Relaxed structures: amorphous SiO2/HfO2 with an oxide layer of 50% Ba and 50% Mo

Each slab has the added oxide between SiO2 below and HfO2 above. Learned potentials melted, quenched and relaxed it. DFT then relaxed only its middle, for up to 12 steps.

A slab (Ba4Hf24Mo4O112Si24), relaxed in r2SCAN:
168
Lattice="10.5 0 0 0 10.5 0 0 0 31" pbc="T T F"
O 2.996 5.014 5.411
O 5.366 3.873 5.812
O 5.246 6.572 5.752
Si 4.455 5.193 6.114
O 7.318 8.254 6.347
O 0.257 4.085 6.376
Si 1.819 4.564 6.479
O 7.016 1.911 6.551
O 10.146 8.079 6.701
Si 5.887 7.631 6.837
O 3.101 0.407 6.933
O 2.465 3.141 7
Si 5.922 2.995 7.072
O 1.563 6.036 7.142
O 4.772 8.794 7.09
Si 8.675 8.676 7.185
O 8.685 10.321 7.233
O 2.119 8.527 7.519
Si 8.118 1.306 7.585
Si 0.922 7.451 7.581
Si 3.167 1.871 7.68
O 9.255 2.443 7.696
Si 3.418 9.474 7.666
O 4.739 2.2 7.829
Si 10.026 3.853 7.829
O 4.248 5.209 7.772
O 6.521 4.073 8.163
O 9.201 5.213 8.23
O 6.17 6.789 8.21
O 8.483 7.932 8.61
Si 5.619 5.339 8.682
O 7.323 1.287 9
O 0.644 3.569 8.983
O 2.486 1.594 9.136
Si 9.276 6.598 9.128
O 0.328 7.123 9.075
O 3.622 9.763 9.268
Si 2.548 0.258 10.044
O 5.324 5.147 10.219
O 1.146 9.95 10.186
Si 8.175 1.403 10.404
O 9.081 2.743 10.405
Si 0.081 3.333 10.537
O 9.206 0.172 10.596
O 8.748 6.446 10.63
O 1.111 2.324 11.225
Si 10.455 9.951 11.314
O 2.954 0.619 11.582
O 7.128 1.373 11.569
Si 5.419 4.363 11.643
O 10.454 4.54 11.591
O 4.969 2.802 11.822
O 10.025 8.493 11.766
Ba 5.093 8.31 11.934
Si 8.847 7.362 12.018
O 6.939 4.44 12.181
Si 1.754 1.42 12.383
O 7.447 7.977 12.419
O 4.515 5.398 12.498
O 0.572 0.277 12.642
Si 5.91 1.627 12.61
O 5.339 0.209 13.006
Si 10.038 4.87 13.148
O 9.544 6.394 13.134
O 2.161 2.285 13.666
Si 7.185 3.962 13.75
O 8.817 3.997 13.82
O 6.623 2.434 13.861
O 0.869 4.568 14.022
Si 4.656 5.573 14.141
O 4.635 7.133 14.413
Si 2.094 3.67 14.609
O 3.465 4.547 14.64
O 6.131 4.924 14.578
Ba 5.957 9.309 15.322
O 9.174 8.206 15.483
O 3.88 0.42 15.597
Ba 10.284 0.185 15.902
O 1.818 3.171 16.109
O 7.691 3.603 16.334
O 7.416 0.834 16.508
O 1.804 7.873 16.762
Mo 8.814 7.722 17.122
O 7.062 7.769 17.131
O 1.812 0.119 17.341
Mo 3.518 0.378 17.285
Mo 7.781 2.288 17.433
O 3.432 5.623 17.434
O 9.264 6.056 17.574
O 4.548 9.463 17.749
O 9.528 2.049 17.82
O 3.953 2.131 17.791
Hf 2.506 3.758 17.921
O 9.643 9.135 17.918
Mo 2.217 6.88 18.068
O 1.124 5.359 18.213
Ba 5.986 5.51 18.182
O 6.568 2.825 18.704
O 1.309 3.143 19.331
O 0.824 7.47 19.426
O 3.296 7.593 19.415
O 3.779 3.863 19.624
O 6.02 7.589 19.604
O 6.002 0.334 19.69
O 3.48 0.407 19.683
O 9.061 3.897 19.721
Hf 9.984 5.724 19.719
O 8.76 7.391 19.726
O 0.75 0.312 19.752
O 8.76 0.392 19.787
Hf 4.841 2.038 19.917
Hf 10.158 2.018 20.019
Hf 4.896 9.144 19.977
Hf 10.026 9.187 20.044
O 6.508 5.396 20.807
O 1.058 5.474 20.998
Hf 2.145 0.336 21.237
Hf 7.391 0.38 21.237
Hf 2.371 3.847 21.2
Hf 7.306 7.311 21.163
O 6.344 2.284 21.287
Hf 7.656 3.888 21.263
Hf 2.224 7.278 21.258
O 1.079 2.126 21.54
O 1.046 9.009 21.458
O 6.284 9.136 21.534
O 3.643 2.103 21.631
O 3.58 9.032 21.615
O 8.886 2.096 21.68
O 3.443 5.643 21.733
O 8.91 5.65 21.656
O 8.806 9.129 21.668
O 2.434 0.37 23.338
O 7.685 0.371 23.327
O 2.435 3.849 23.336
O 7.686 3.848 23.328
O 2.447 7.359 23.333
O 7.698 7.359 23.323
O 4.963 0.361 23.532
O 10.215 0.361 23.533
O 4.964 3.854 23.532
O 10.215 3.854 23.534
O 4.974 7.358 23.52
O 10.226 7.357 23.524
Hf 3.847 2.108 23.823
Hf 9.098 2.107 23.817
Hf 3.859 5.607 23.814
Hf 9.111 5.605 23.81
Hf 3.858 9.108 23.816
Hf 9.111 9.108 23.808
Hf 1.188 0.359 24.924
Hf 6.442 0.36 24.916
Hf 1.19 3.854 24.923
Hf 6.442 3.854 24.916
Hf 1.196 7.356 24.917
Hf 6.448 7.357 24.908
O 0.041 2.107 25.346
O 2.485 2.11 25.305
O 5.293 2.109 25.345
O 7.735 2.109 25.296
O 0.052 5.61 25.341
O 2.493 5.606 25.287
O 5.303 5.612 25.337
O 7.743 5.606 25.279
O 0.051 9.104 25.34
O 2.492 9.11 25.288
O 5.304 9.105 25.338
O 7.743 9.111 25.277

A slab (Ba4Hf24Mo4O112Si24), relaxed in r2SCAN:
168
Lattice="10.5 0 0 0 10.5 0 0 0 31" pbc="T T F"
O 10.183 8.895 5.499
O 0.717 1.18 5.723
O 10.373 3.712 5.848
O 9.416 6.224 5.771
O 7.665 4.291 6.12
O 4.187 0.811 6.217
Si 0.645 10.102 6.194
O 5.076 3.48 6.262
Si 9.2 7.764 6.265
O 7.568 8.087 6.319
O 2.51 2.918 6.399
Si 9.216 4.729 6.424
O 2.205 9.547 6.35
Si 0.905 2.618 6.525
O 4.89 8.663 6.672
Si 3.995 2.358 6.791
O 5.842 6.102 6.83
Si 6.223 4.49 6.868
Si 3.746 9.859 6.891
Si 6.169 7.696 7.128
O 10.27 10.38 7.528
O 9.73 7.758 7.8
O 0.59 2.769 8.145
O 9.373 4.705 8.054
O 4.166 2.169 8.412
O 6.368 3.982 8.396
Si 9.988 9.17 8.542
O 3.679 10.112 8.511
O 6.127 0.39 8.693
O 6.428 7.874 8.752
Si 10.389 3.931 9.067
Si 4.596 0.791 9.174
O 0.977 9.071 9.162
O 8.571 9.499 9.219
O 8.383 1.571 9.35
O 1.076 4.934 9.489
Si 7.52 0.203 9.572
Si 6.264 4.328 9.945
O 6.923 5.764 10.211
Si 6.458 7.296 10.242
O 9.717 3.464 10.432
O 4.722 4.391 10.424
O 2.02 7.035 10.631
Si 1.227 8.463 10.649
Si 8.478 2.477 10.685
O 4.436 1 10.764
O 7.068 3.267 10.855
Si 1.403 5.553 10.921
O 5.021 7.468 11.023
O 7.131 0.136 11.122
O 7.525 7.995 11.211
O 10.242 8.153 11.271
O 2.44 4.629 11.728
O 1.939 9.355 11.816
Si 4.026 4.38 11.877
O 0.067 5.645 11.858
O 8.8 1.669 12.037
Si 4.571 1.378 12.354
Si 10.239 7.086 12.515
O 4.219 2.963 12.575
Si 4.824 7.156 12.607
Si 7.613 0.696 12.714
O 4.625 5.568 12.818
Si 7.615 8.142 12.808
O 6.044 1.156 13.021
O 3.578 0.585 13.306
O 8.835 7.176 13.301
O 3.636 7.99 13.316
Si 2.133 8.64 13.295
O 7.866 9.645 13.293
O 1.034 7.435 13.425
O 6.164 7.648 13.419
O 8.162 1.343 14.268
Ba 1.518 1.649 14.373
O 1.875 9.536 14.591
Ba 5.179 9.941 15.049
O 3.306 3.063 15.917
O 7.632 8.26 15.94
O 10.101 0.518 15.976
Mo 8.652 1.514 16.028
O 9.14 3.197 16.076
O 0.199 8.224 16.25
O 6.818 0.803 16.355
O 3.357 8.291 16.485
O 2.343 0.395 16.693
Mo 1.88 9.23 16.67
Mo 9.012 8.044 16.961
Mo 3.641 2.973 17.603
O 8.816 6.469 17.647
O 4.602 1.484 17.845
O 8.463 1.517 17.994
O 4.818 4.245 18.002
Ba 5.192 6.949 17.972
Hf 6.555 0.878 18.335
O 8.835 9.243 18.279
O 2.013 3.407 18.355
O 1.61 8.958 18.434
O 5.797 9.469 18.553
Ba 8.891 3.98 18.763
O 6.647 2.572 19.711
O 6.75 5.48 19.944
O 3.771 2.773 20.124
O 0.424 5.139 20.098
O 3.711 5.362 20.142
O 3.812 8.043 20.073
O 0.273 0.137 20.194
O 7.222 0.175 20.241
O 3.667 0.012 20.318
Hf 2.111 4.102 20.331
Hf 9.004 9.472 20.308
Hf 5.39 4.005 20.423
Hf 1.983 9.279 20.473
O 10.316 8.039 20.631
O 7.467 8.17 20.649
Hf 5.464 9.278 20.577
O 9.002 2.503 21.402
O 1.738 2.554 21.572
Hf 3.685 1.438 21.698
Hf 7.211 1.59 21.676
Hf 0.285 6.404 21.652
Hf 7.085 6.499 21.659
Hf 3.712 6.705 21.693
Hf 0.112 1.365 21.766
O 1.977 7.768 21.819
O 5.481 2.647 21.996
O 5.419 7.782 21.992
O 8.922 5.692 22.129
O 1.945 0.055 22.196
O 5.452 0.119 22.158
O 2.031 5.249 22.163
O 5.417 5.254 22.163
O 8.957 10.487 22.177
O 0.201 1.236 23.831
O 3.695 1.234 23.829
O 7.194 1.232 23.83
O 0.205 6.486 23.829
O 3.694 6.484 23.828
O 7.198 6.48 23.826
O 0.195 3.957 24.022
O 3.692 3.956 24.026
O 7.194 3.954 24.023
O 0.197 9.207 24.028
O 3.696 9.207 24.029
O 7.195 9.204 24.023
Hf 1.944 5.073 24.312
Hf 5.442 5.069 24.308
Hf 8.944 5.069 24.31
Hf 1.946 10.322 24.315
Hf 5.445 10.32 24.314
Hf 8.945 10.319 24.315
Hf 0.195 2.486 25.415
Hf 3.691 2.484 25.415
Hf 7.192 2.482 25.414
Hf 0.198 7.735 25.416
Hf 3.696 7.732 25.414
Hf 7.195 7.73 25.412
O 1.945 1.192 25.788
O 5.443 1.187 25.788
O 8.941 1.187 25.786
O 1.941 3.634 25.841
O 5.443 3.628 25.836
O 8.943 3.63 25.837
O 1.945 6.44 25.788
O 5.446 6.435 25.781
O 8.946 6.437 25.781
O 1.947 8.882 25.845
O 5.447 8.877 25.839
O 8.943 8.879 25.84

A slab (Ba4Hf24Mo4O112Si24), relaxed in r2SCAN:
168
Lattice="10.5 0 0 0 10.5 0 0 0 30" pbc="T T F"
O 1.71 0.561 5.084
O 2.025 3.406 5.212
O 8.828 3.955 5.523
O 2.77 6.049 5.474
O 9.518 6.581 5.464
O 4.935 7.755 5.587
O 2.35 8.626 5.592
O 10.242 9.147 5.558
Si 1.447 2 5.805
O 10.325 1.927 5.928
Si 1.227 9.735 5.927
O 7.623 1.511 6.032
Si 3.375 7.465 6.042
O 7.717 8.217 6.138
Si 2.111 4.739 6.188
Si 9.323 7.994 6.246
Si 8.882 2.516 6.3
Si 9.522 5.212 6.306
Si 6.15 8.318 6.558
O 0.576 4.932 6.686
O 5.924 9.937 6.651
Si 6.875 0.625 7.199
O 2.175 1.933 7.262
O 3.033 4.495 7.483
O 1.116 10.161 7.517
O 8.635 5.38 7.674
O 3.365 7.484 7.668
O 9.944 7.774 7.752
O 8.842 2.826 7.897
O 5.944 7.46 7.938
O 8.086 10.448 8.044
O 5.98 1.523 8.191
Si 1.67 0.915 8.415
Si 8.258 4.146 8.649
Si 4.543 7.228 8.757
O 6.67 3.954 8.872
Si 3.381 4.408 9.039
Si 5.785 2.665 9.307
O 4.26 5.717 9.322
Si 10.294 8.054 9.308
O 0.705 1.895 9.351
O 4.244 3.085 9.362
O 2.784 0.391 9.484
Si 8.487 10.31 9.599
O 9.93 9.602 9.659
O 2.026 4.181 9.933
O 1.308 7.832 9.898
O 8.953 4.371 10.049
O 4.598 8.074 10.109
O 9.333 7.135 10.255
O 7.361 9.415 10.348
O 8.594 1.222 10.398
Si 1.224 2.903 10.534
O 6.192 2.113 10.77
Si 2.689 0.476 11.117
O 2.091 1.949 11.521
Si 1.68 8.165 11.486
Si 7.532 1.664 11.557
O 0.177 3.523 11.648
Si 9.17 4.144 11.601
O 1.733 9.787 11.64
Si 4.709 7.5 11.682
O 4.092 0.464 11.91
Si 9.373 7.151 11.88
Si 7.113 9.262 11.959
O 5.375 6.147 12.092
O 3.071 7.588 12.061
O 8.148 3.039 12.225
O 0.387 7.577 12.328
O 5.654 8.725 12.321
O 9.064 5.585 12.37
O 7.283 0.34 12.49
O 8.271 8.193 12.472
Mo 4.49 1.117 13.649
O 5.525 2.505 13.641
O 10.368 0.518 13.935
Ba 6.624 5.012 14.185
Ba 0.884 3.103 14.347
O 3.009 1.472 14.526
O 5.156 10.349 14.59
O 9.043 3.396 14.995
O 4.11 5.228 15.037
O 8.554 9.302 15.285
Mo 10.11 10.137 15.385
O 1.086 9.002 15.464
O 1.428 5.292 15.94
O 9.463 6.769 16.002
O 7.031 1.236 16.346
Mo 3.172 5.428 16.465
O 6.714 6.531 16.476
O 9.928 0.99 16.569
Ba 3.506 9.72 16.569
Hf 8.427 2.869 16.688
Hf 0.691 7.276 16.704
O 6.741 3.873 16.757
O 2.883 7.231 16.846
O 6.259 9.299 16.756
Hf 8.044 7.864 16.882
O 3.433 4.026 17.444
O 10.095 8.853 17.487
Mo 6.659 0.217 17.709
O 9.221 4.255 17.911
Hf 6.727 5.285 18.165
O 5.098 0.816 18.398
O 8.2 1.324 18.575
O 0.869 6.619 18.63
O 4.9 5.918 18.673
O 8.045 6.801 18.713
O 7.785 9.383 18.65
O 0.979 0.685 18.811
O 4.46 8.842 18.834
Hf 9.746 10.28 18.928
Hf 10.419 4.819 19.371
O 1.544 3.652 19.502
O 6.83 3.754 19.613
Ba 4.182 3.6 20.066
Hf 4.522 7.281 20.172
O 9.879 8.722 20.239
Hf 0.991 1.952 20.334
Hf 4.515 10.247 20.266
Hf 7.895 2.318 20.381
Hf 1.177 7.652 20.432
Hf 7.773 7.889 20.422
O 9.697 3.294 20.459
O 2.828 8.808 20.612
O 6.029 8.86 20.725
O 9.691 0.847 20.782
O 6.244 1.04 20.811
O 2.903 1.103 20.771
O 2.806 6.207 20.785
O 9.995 6.156 20.84
O 6.374 6.367 20.811
O 1.035 2.206 22.458
O 4.541 2.203 22.464
O 8.041 2.21 22.469
O 1.04 7.452 22.454
O 4.55 7.451 22.459
O 8.056 7.458 22.463
O 1.043 10.179 22.648
O 1.045 4.924 22.655
O 4.546 4.924 22.66
O 8.045 4.93 22.666
O 4.548 10.175 22.651
O 8.046 10.18 22.658
Hf 2.794 0.791 22.937
Hf 6.296 0.794 22.95
Hf 9.794 0.798 22.943
Hf 2.795 6.037 22.941
Hf 6.296 6.042 22.948
Hf 9.798 6.045 22.945
Hf 1.041 3.454 24.047
Hf 1.046 8.706 24.038
Hf 4.547 8.705 24.042
Hf 8.051 8.707 24.048
Hf 4.542 3.453 24.051
Hf 8.043 3.46 24.056
O 2.786 2.157 24.412
O 6.289 2.16 24.425
O 9.794 2.164 24.421
O 2.795 7.409 24.407
O 6.301 7.41 24.418
O 9.806 7.414 24.42
O 2.793 4.6 24.475
O 6.29 4.603 24.48
O 9.795 4.608 24.476
O 2.797 9.851 24.462
O 6.296 9.851 24.472
O 9.799 9.857 24.47

A slab (Ba4Hf24Mo4O112Si24), relaxed in r2SCAN:
168
Lattice="10.5 0 0 0 10.5 0 0 0 30" pbc="T T F"
O 8.546 9.016 5.047
O 9.991 1.163 5.244
O 8.214 6.169 5.277
O 1.482 3.083 5.673
O 9.409 3.753 5.69
Si 7.879 7.685 5.811
Si 9.007 10.452 5.799
O 6.736 4.058 5.873
O 7.59 0.715 6.016
Si 10.462 2.546 6.033
O 2.165 5.665 5.956
O 6.249 7.796 5.966
Si 8.198 4.75 6.12
O 4.088 3.887 6.293
O 3.49 7.952 6.26
Si 2.477 4.132 6.441
O 5.176 10.099 6.482
Si 4.969 8.501 6.704
Si 5.566 3.624 6.921
Si 2.273 7.023 6.854
O 0.841 7.789 6.903
Si 6.334 0.602 7.034
O 9.816 9.944 7.124
O 5.664 2.043 7.234
O 8.616 7.689 7.248
O 10.492 2.224 7.616
Si 10.016 8.405 7.625
O 8.33 4.993 7.737
O 2.137 4.033 8.025
O 5.89 4.426 8.32
O 4.992 8.235 8.293
O 6.987 0.029 8.399
O 2.608 6.528 8.379
Si 7.31 4.896 9.001
Si 0.027 1.762 9.159
Si 2.304 5.16 9.196
O 10.143 8.085 9.172
O 8.933 1.651 9.344
O 0.973 0.458 9.498
Si 7.82 0.554 9.668
O 6.983 6.333 9.76
Si 4.524 8.527 9.784
O 3.164 9.486 9.776
O 0.895 5.353 10
O 7.739 3.965 10.249
O 0.55 2.822 10.263
O 3.36 4.651 10.347
O 6.05 8.739 10.427
O 8.714 9.929 10.361
Si 1.776 9.99 10.548
O 6.702 1.184 10.625
Si 9.626 8.641 10.592
O 3.955 7.312 10.704
Si 6.935 7.437 10.968
Si 0.525 4.202 11.089
O 0.601 9.011 11.215
O 8.535 7.674 11.341
O 2.39 0.144 11.899
Si 8.085 3.982 11.865
O 9.672 4.46 11.891
Si 3.249 4.459 11.977
O 5.087 0.186 12.142
O 1.652 4.263 12.272
O 6.012 7.121 12.312
Si 4.378 7.243 12.27
O 8.096 2.403 12.369
Mo 6.781 1.079 12.502
O 3.983 3.11 12.496
O 3.78 5.804 12.772
Si 3.699 10.248 12.775
O 7.333 4.826 12.937
O 3.792 8.606 13.015
O 7.668 10.285 13.063
O 5.868 1.934 13.904
Si 4.268 2.317 13.922
O 3.529 0.797 14.053
Ba 9.996 5.183 14.658
O 3.927 3.278 15.11
Ba 5.985 5.5 15.217
O 1.268 6.888 15.322
O 8.269 6.973 15.376
O 9.876 2.632 15.643
O 8.742 9.703 15.579
Ba 0.591 0.168 15.84
O 4.036 7.314 15.865
O 8.182 4.508 16.556
Mo 2.491 6.897 16.6
Mo 8.414 8.304 16.555
Ba 4.306 10.065 16.743
O 2.606 5.116 16.795
O 2.006 8.783 16.999
O 7.715 1.59 17.088
O 2.157 1.723 17.076
Mo 8.844 2.934 17.057
Hf 3.655 3.229 17.197
O 6.738 8.547 17.212
O 5.298 4.548 17.52
O 9.874 8.09 17.53
O 5.049 1.894 17.648
O 10.099 2.91 18.387
O 2.418 7.013 18.668
O 0.151 10.499 18.723
O 7.808 6.772 18.949
Hf 6.555 1.415 19.037
O 2.667 3.307 18.969
O 7.56 3.368 18.974
O 5.213 6.935 18.974
Hf 1.325 8.776 19.031
O 5.368 10.17 19.001
O 7.852 10.244 19.025
O 2.662 10.391 19.036
Hf 1.391 1.625 19.117
Hf 6.416 5.207 19.052
Hf 6.485 8.499 19.424
O 10.135 5.061 20.255
O 10.232 8.441 20.292
O 5.036 1.756 20.424
O 5.043 4.903 20.431
Hf 3.7 6.812 20.406
Hf 9.227 10.387 20.426
Hf 9.07 3.385 20.465
Hf 9.099 6.703 20.532
Hf 3.986 10.379 20.544
O 10.315 1.703 20.583
Hf 3.742 3.416 20.623
O 2.428 8.537 20.837
O 4.962 8.558 20.837
O 7.759 1.536 20.877
O 2.492 1.584 20.945
O 2.594 5.142 21.021
O 7.679 5.084 20.967
O 7.764 8.538 20.998
O 3.631 3.327 22.602
O 8.882 3.328 22.609
O 3.634 6.826 22.601
O 8.884 6.824 22.608
O 3.633 10.323 22.601
O 8.885 10.325 22.609
O 1.103 3.33 22.798
O 6.356 3.332 22.801
O 1.106 6.829 22.799
O 6.358 6.831 22.802
O 1.105 10.33 22.8
O 6.357 10.332 22.8
Hf 2.219 1.581 23.085
Hf 7.471 1.581 23.092
Hf 2.22 5.08 23.086
Hf 7.472 5.081 23.094
Hf 2.221 8.58 23.086
Hf 7.473 8.581 23.093
Hf 4.884 3.33 24.186
Hf 10.137 3.329 24.192
Hf 4.884 6.83 24.187
Hf 10.137 6.829 24.192
Hf 4.884 10.329 24.186
Hf 10.137 10.329 24.193
O 0.782 1.581 24.613
O 3.59 1.578 24.556
O 6.03 1.58 24.614
O 8.841 1.581 24.565
O 0.784 5.079 24.612
O 3.591 5.081 24.557
O 6.031 5.08 24.614
O 8.842 5.081 24.568
O 0.783 8.581 24.612
O 3.591 8.578 24.559
O 6.031 8.582 24.613
O 8.843 8.577 24.566

A slab (Ba4Hf24Mo4O112Si24), relaxed in r2SCAN:
168
Lattice="10.5 0 0 0 10.5 0 0 0 30" pbc="T T F"
O 1.194 2.421 5.031
O 9.444 0.815 5.391
O 1.853 4.984 5.414
O 3.773 2.955 5.456
O 1.628 7.661 5.509
Si 2.246 3.444 5.749
O 3.962 6.274 5.735
O 5.391 8.342 5.665
O 7.312 9.922 5.69
O 5.031 0.62 5.805
O 1.341 10.381 5.81
Si 0.433 1.247 5.853
O 9.752 8.802 5.979
Si 2.404 6.354 6.104
O 6.418 5.698 6.236
Si 0.856 8.887 6.247
Si 8.786 10.09 6.242
Si 5.823 9.786 6.279
Si 4.861 2.137 6.363
O 6.269 3.005 6.375
Si 5.295 6.881 6.378
Si 6.443 4.4 7.228
O 2.088 3.343 7.348
O 0.125 1.775 7.356
O 2.34 6.485 7.733
O 1.108 8.76 7.845
O 4.353 1.982 7.914
O 5.719 9.681 7.907
O 8.699 10.322 7.858
O 5.27 7.155 7.98
O 5.158 4.375 8.224
Si 0.986 2.712 8.336
O 7.704 4.504 8.259
Si 1.553 7.498 8.746
O 7.535 7.719 8.797
Si 5.941 8.342 8.836
O 0.121 3.906 8.983
O 0.026 6.936 9.042
Si 4.729 3.069 9.103
Si 8.973 4.326 9.332
O 1.783 1.863 9.458
Si 8.982 7.322 9.511
Si 8.939 10.257 9.47
O 6.014 2.489 9.877
O 2.54 7.837 9.929
O 10.189 0.625 9.951
O 7.66 0.528 10.077
O 8.745 5.78 10.133
O 9.215 8.801 10.17
O 3.721 3.529 10.3
O 5.485 8.573 10.331
O 8.49 3.159 10.357
Si 1.117 0.922 10.589
Si 7.34 2.013 10.621
O 1.976 10.114 10.922
Si 2.345 8.617 11.338
O 2.968 5.691 11.64
Si 3.721 4.225 11.793
Si 5.261 8.898 11.914
O 0.966 1.706 11.973
O 1.169 7.769 12.091
O 7.21 1.952 12.228
O 3.701 8.556 12.187
O 5.51 10.458 12.232
O 0.025 5.061 12.301
O 5.088 4.231 12.577
Mo 1.408 6.003 12.651
O 2.499 3.639 12.811
Ba 7.678 5.15 12.762
O 6.258 7.973 12.797
Si 6.732 0.646 13.12
O 7.914 10.015 13.074
Si 1.702 2.284 13.268
O 8.797 7.395 13.271
Si 7.663 8.46 13.608
O 2.909 1.413 13.945
O 1.391 9.728 14.107
O 1.599 6.077 14.33
O 0.562 2.455 14.377
O 6.239 1.1 14.555
O 8.534 3.495 14.664
Ba 4.761 3.072 15.078
O 3.921 9.253 15.059
Mo 2.638 10.382 15.127
O 7.493 8.576 15.194
Mo 9.786 2.928 15.713
Ba 10.082 8.58 15.734
O 6.09 5.29 15.961
O 0.679 4.103 16.314
O 9.432 1.366 16.371
O 3.698 1.062 16.586
Ba 6.034 9.895 16.631
O 1.619 10.193 16.658
O 3.932 6.782 16.882
O 8.917 3.858 17.273
O 1.288 7.05 17.296
Mo 5.371 5.889 17.405
O 9.102 6.709 17.511
Hf 0.152 5.461 17.634
O 4.351 4.231 17.848
O 6.354 7.367 17.86
Hf 2.872 0.323 18.243
O 3.995 9.18 18.267
Hf 2.851 7.537 18.5
O 8.134 9.289 18.67
O 1.704 2.06 18.944
O 6.727 5.183 18.902
O 6.925 1.968 18.959
Hf 8.146 3.679 19.04
O 1.615 9.179 19.018
O 1.759 5.248 19.054
Hf 8.078 7.332 19.075
Hf 3.117 3.573 19.284
O 4.144 1.622 19.455
O 4.301 6.413 19.546
O 9.627 4.975 19.578
Hf 8.236 0.479 19.662
O 9.404 2.228 19.731
O 9.908 7.416 20.247
Hf 5.686 2.101 20.641
O 9.852 0.027 20.718
Hf 0.652 1.803 20.657
O 4.45 3.825 20.749
Hf 5.705 5.55 20.662
Hf 0.627 5.653 20.713
Hf 0.644 8.969 20.688
O 7.103 6.985 20.944
O 7.024 3.723 21.048
O 6.93 0.45 21.1
O 1.573 3.695 21.092
O 1.852 7.249 21.085
O 1.843 0.254 21.163
O 0.582 1.989 22.777
O 5.832 1.987 22.779
O 0.58 5.491 22.776
O 5.83 5.49 22.777
O 0.581 8.991 22.775
O 5.83 8.988 22.776
O 3.11 1.982 22.973
O 8.359 1.983 22.974
O 3.109 5.48 22.973
O 8.36 5.481 22.975
O 3.109 8.982 22.973
O 8.359 8.982 22.972
Hf 1.996 0.232 23.262
Hf 7.246 0.231 23.261
Hf 1.996 3.732 23.261
Hf 7.247 3.733 23.262
Hf 1.997 7.232 23.259
Hf 7.246 7.232 23.261
Hf 4.582 1.981 24.363
Hf 9.833 1.982 24.363
Hf 4.581 5.481 24.362
Hf 9.833 5.482 24.361
Hf 4.582 8.98 24.361
Hf 9.832 8.982 24.361
O 0.628 0.237 24.735
O 5.878 0.233 24.733
O 0.628 3.737 24.731
O 5.877 3.736 24.734
O 0.628 7.237 24.732
O 5.877 7.236 24.734
O 3.437 0.231 24.787
O 8.687 0.232 24.785
O 3.436 3.73 24.787
O 8.687 3.732 24.79
O 3.437 7.23 24.785
O 8.688 7.232 24.787
